Relaxed surfaces of BaLa8 (P-3)

Miller indices refer to the conventional cell with roughly a = 7.5 Å, c = 43.9 Å. A slab's termination, or an adsorbate's site, needn't be the most stable one. Unless it was free, the lattice is the bulk crystal's, which may come from another functional.

A (0001) slab (6 Ba and 48 La atoms, net moment 0.9 μB), relaxed in r2SCAN+rVV10 with the first 40 atoms held:
54
Lattice="7.5321 0 0 -3.7661 6.523 0 0 0 55.9033" pbc="T T F"
La 1.985 0.961 14.273
La 5.708 1.239 14.273
La 0 4.349 14.293
La 3.605 4.324 14.273
La 0 0 17.269
La 3.832 0.007 17.326
La 1.856 3.201 17.326
La 5.61 3.315 17.326
La -0.035 2.165 20.309
La 3.766 2.174 20.298
La 1.909 5.41 20.309
La -1.874 5.471 20.309
La 0 0 23.347
La 3.779 0.005 23.348
La 1.881 3.247 23.348
La 5.638 3.27 23.348
La 1.888 1.083 26.385
La 5.65 1.094 26.385
La 0 4.349 26.393
La 3.759 4.346 26.385
La 0.007 2.177 29.463
La 3.766 2.174 29.455
La -1.884 5.428 29.463
La 1.877 5.44 29.463
La 0 0 32.5
La -1.873 3.255 32.503
La 1.884 3.273 32.503
La -0.01 6.518 32.503
La 1.857 1.11 35.539
La 5.642 1.054 35.539
La 3.798 4.36 35.539
La 0 4.349 35.567
La -1.848 3.216 38.546
La 1.905 3.314 38.546
La -0.057 6.516 38.546
La 0 0 38.564
La 0.137 2.176 41.586
La 3.766 2.174 41.562
La -1.95 5.317 41.586
La 1.813 5.554 41.586
Ba -1.234 2.172 7.965
Ba 2.502 4.369 7.965
Ba -1.268 6.505 7.965
La 0 0 11.229
La 1.687 3.029 11.297
La -1.987 3.547 11.297
La 0.299 6.47 11.297
La 3.499 0.032 44.541
La 5.755 3.015 44.541
La 2.044 3.476 44.541
La 0 0 44.69
Ba 5.023 0.02 47.901
Ba 1.272 2.163 47.901
Ba 5.004 4.34 47.901

A (10-14) slab (12 Ba and 96 La atoms, net moment 1.2 μB), relaxed in r2SCAN+rVV10 with the first 40 atoms held:
108
Lattice="7.5321 0 0 0 51.043 0 0 0 28.8034" pbc="T T F"
La 1.942 4.414 11.947
La 0 14.913 12.043
La 3.779 14.916 12.039
La 5.751 4.271 12.186
La 1.888 18.078 12.666
La 5.65 18.083 12.656
La 0.007 21.282 13.298
La 3.766 21.275 13.297
Ba 5.038 42.781 13.422
Ba 6.286 47.113 13.506
La 5.659 24.446 13.926
La 1.884 24.455 13.911
La 0 35.014 13.879
La 3.903 35.035 13.89
La 5.549 50.728 14.057
La 0 10.07 14.223
La 3.731 10.074 14.236
La 3.766 31.326 14.216
La 7.475 31.307 14.213
La 5.781 38.222 14.312
La 3.766 6.355 14.543
La 3.798 27.621 14.529
La 1.699 50.477 14.479
La 0.066 6.408 14.566
La 0 27.639 14.552
La 1.973 38.025 14.643
La 1.872 13.251 14.839
La 0 2.685 14.89
La 3.605 2.656 14.902
La 5.647 13.239 14.859
Ba 1.234 41.666 15.297
Ba 2.491 46.011 15.359
La 3.766 16.42 15.469
La 7.526 16.412 15.467
La 1.882 19.61 16.11
La 5.643 19.616 16.1
La 1.813 33.428 16.593
La 0 22.78 16.722
La 3.756 22.78 16.728
La 5.582 33.306 16.797
Ba 2.238 50.886 7.809
La 3.778 13.527 8.701
La 7.522 13.484 8.769
La 5.788 2.725 8.859
La 2.002 3.232 9.013
La 7.491 9.696 9.133
La 3.921 6.132 9.215
La 7.495 6.141 9.171
La 3.768 9.753 9.206
La 1.885 16.613 9.309
La 5.655 16.622 9.305
Ba 6.099 49.233 9.672
La 0.007 19.806 9.948
La 3.765 19.807 9.949
La 1.885 22.988 10.583
La 5.652 22.991 10.589
La 5.592 36.634 11.125
La 3.78 26.165 11.239
La 7.522 26.175 11.25
La 1.852 36.673 11.207
Ba 1.26 43.663 11.286
La 3.807 1.057 11.414
La 1.837 11.762 11.421
La 5.683 11.767 11.444
La 0.339 1.042 11.474
La 5.639 32.931 11.496
La 1.884 33.021 11.615
Ba 2.43 48.184 11.552
La 5.646 29.322 11.733
La 1.88 7.974 11.758
La 5.647 7.969 11.834
La 1.871 29.343 11.752
La 3.596 39.702 11.783
La 0.098 39.675 11.882
La 7.44 49.015 16.917
La 1.958 8.365 17.049
La 5.601 8.358 17.002
La 1.879 29.721 16.959
La 5.641 29.674 16.984
La 3.96 49.099 17.023
La 5.639 4.671 17.14
Ba 5.036 40.506 17.166
La 1.851 4.725 17.259
La 7.239 36.52 17.277
La 1.883 25.932 17.378
La 5.657 25.918 17.396
La 3.787 36.594 17.387
La 5.726 1.019 17.535
La 0.015 11.528 17.516
Ba 6.157 45.003 17.53
La 3.755 11.54 17.556
La 1.923 1.035 17.69
La 1.878 14.697 18.176
La 5.653 14.701 18.186
La 3.769 17.884 18.815
La 7.526 17.884 18.814
Ba 1.267 39.454 19.016
La 5.649 21.07 19.444
La 1.882 21.067 19.452
La 3.719 31.595 19.515
La 7.521 31.614 19.53
La 0.012 28.005 19.623
La 3.754 28.003 19.623
La 5.59 34.574 19.934
La 1.876 34.815 19.93
La 0.009 24.188 20.045
La 3.764 24.18 20.062
Ba 5.044 38.029 20.904

A (10-10) slab (12 Ba and 96 La atoms, net moment 0.9 μB), relaxed in r2SCAN+rVV10 with the first 68 atoms held:
108
Lattice="7.5321 0 0 0 43.8702 0 0 0 31.0407" pbc="T T F"
La 7.31 38.545 12.235
Ba 1.272 42.008 12.245
Ba 6.257 1.905 12.259
La 0.284 5.293 12.308
La 3.766 5.34 12.26
La 0.066 11.331 12.253
La 3.766 11.274 12.26
La 0.013 17.352 12.254
La 3.766 17.351 12.26
La 3.766 26.505 12.26
La 7.522 26.507 12.265
La 3.766 32.569 12.26
La 7.475 32.55 12.267
La 3.766 38.644 12.26
La 1.813 35.59 13.229
La 5.658 14.313 13.312
La 1.877 23.467 13.342
La 1.909 14.313 13.372
La 5.648 23.467 13.354
La 5.582 35.59 13.466
Ba 2.521 1.905 14.417
La 0 8.297 14.434
La 0 20.398 14.434
La 3.759 20.39 14.436
La 3.798 29.544 14.423
La 0 29.572 14.434
Ba 5.001 42.008 14.427
La 3.605 8.278 14.459
La 5.549 5.293 15.251
La 2.015 38.545 15.341
La 5.61 11.331 15.467
La 1.881 17.352 15.535
La 5.638 17.352 15.512
La 1.884 26.507 15.51
La 5.659 26.507 15.527
La 1.905 32.55 15.468
La 1.856 11.331 15.582
La 5.684 32.55 15.567
La 1.699 5.293 15.742
La 5.739 38.545 15.726
Ba 6.286 1.905 16.626
La 3.766 14.303 16.608
La 7.497 14.313 16.618
La 0.007 23.467 16.605
La 3.766 23.46 16.608
La 0.137 35.59 16.607
La 3.766 35.566 16.608
Ba 1.26 42.008 16.63
La 5.708 8.278 17.544
La 1.888 20.39 17.7
La 5.65 20.39 17.689
La 1.857 29.544 17.673
La 5.642 29.544 17.729
La 1.985 8.278 17.822
Ba 2.491 1.905 18.782
La 0 5.34 18.783
La 4.05 5.293 18.831
La 0 11.274 18.783
La 3.832 11.331 18.776
La 0 17.351 18.783
La 3.779 17.352 18.777
La 0 26.505 18.783
La 3.756 26.507 18.788
La 0 32.569 18.783
La 3.709 32.55 18.79
La 3.544 38.545 18.758
La 0 38.644 18.783
Ba 5.038 42.008 18.768
La 3.933 29.511 8.086
La 7.377 29.472 8.084
La 5.643 32.562 9.011
La 1.86 26.548 9.132
La 5.677 26.464 9.068
La 1.87 32.422 9.083
La 5.645 38.252 9.129
La 1.921 38.644 9.409
Ba 5.186 41.939 9.785
Ba 2.326 2.129 9.934
La 3.782 35.511 10.149
La 0.005 23.501 10.173
La 3.769 23.484 10.192
La 0 35.489 10.159
La 1.873 8.289 11.186
La 1.911 20.401 11.245
La 5.63 29.541 11.179
La 5.628 20.404 11.253
La 1.875 29.537 11.274
La 5.763 8.181 11.378
La 5.627 35.641 19.688
La 1.874 14.288 19.819
La 5.663 14.318 19.826
La 1.854 23.433 19.797
La 5.687 23.417 19.797
La 1.818 35.582 19.848
La 0.001 8.34 20.82
La 3.814 8.366 20.804
La 3.796 20.329 20.896
La 7.529 20.377 20.857
Ba 6.073 2.025 21.181
Ba 1.438 41.805 21.157
La 1.921 5.291 21.719
La 5.635 17.294 21.938
La 5.754 5.741 22.01
La 1.902 11.304 22.006
La 5.665 11.361 22.031
La 1.94 17.321 21.951
La 0.125 14.306 22.975
La 3.679 14.328 22.99
